Relaxed structures from a DFT study of gaseous Si(CF3)Cl; name: chloro(trifluoromethyl)silicon

They can include metastable forms and fragments. An ion may have rearranged or come apart. Learned potentials proposed many of the starting structures.

The neutral form of Si(CF3)Cl (1 C, 1 Cl, 3 F and 1 Si atoms, singlet), relaxed in ωB97X-D3(BJ):
6
pbc="F F F"
Si -0.075 -1.405 -0.71
F -1.178 1.118 -0.868
C -0.26 0.475 -0.104
F 0.899 1.161 -0.231
F -0.667 0.599 1.177
Cl 1.28 -1.948 0.735

The cation of Si(CF3)Cl (1 C, 1 Cl, 3 F and 1 Si atoms, charge +1, doublet), relaxed in ωB97X-D3(BJ):
6
pbc="F F F"
Si 0.066 -1.421 -0.468
F -1.218 1.025 -0.996
C -0.332 0.59 -0.139
F 0.826 1.204 -0.277
F -0.773 0.662 1.101
Cl 1.431 -2.06 0.779

The anion of Si(CF3)Cl (1 C, 1 Cl, 3 F and 1 Si atoms, charge -1, doublet), relaxed in ωB97X-D3(BJ):
6
pbc="F F F"
Si -0.585 -1.44 -0.468
F -0.925 1.264 -0.996
C -0.142 0.481 -0.172
F 1.143 0.865 -0.459
F -0.368 0.98 1.084
Cl 0.876 -2.15 1.01
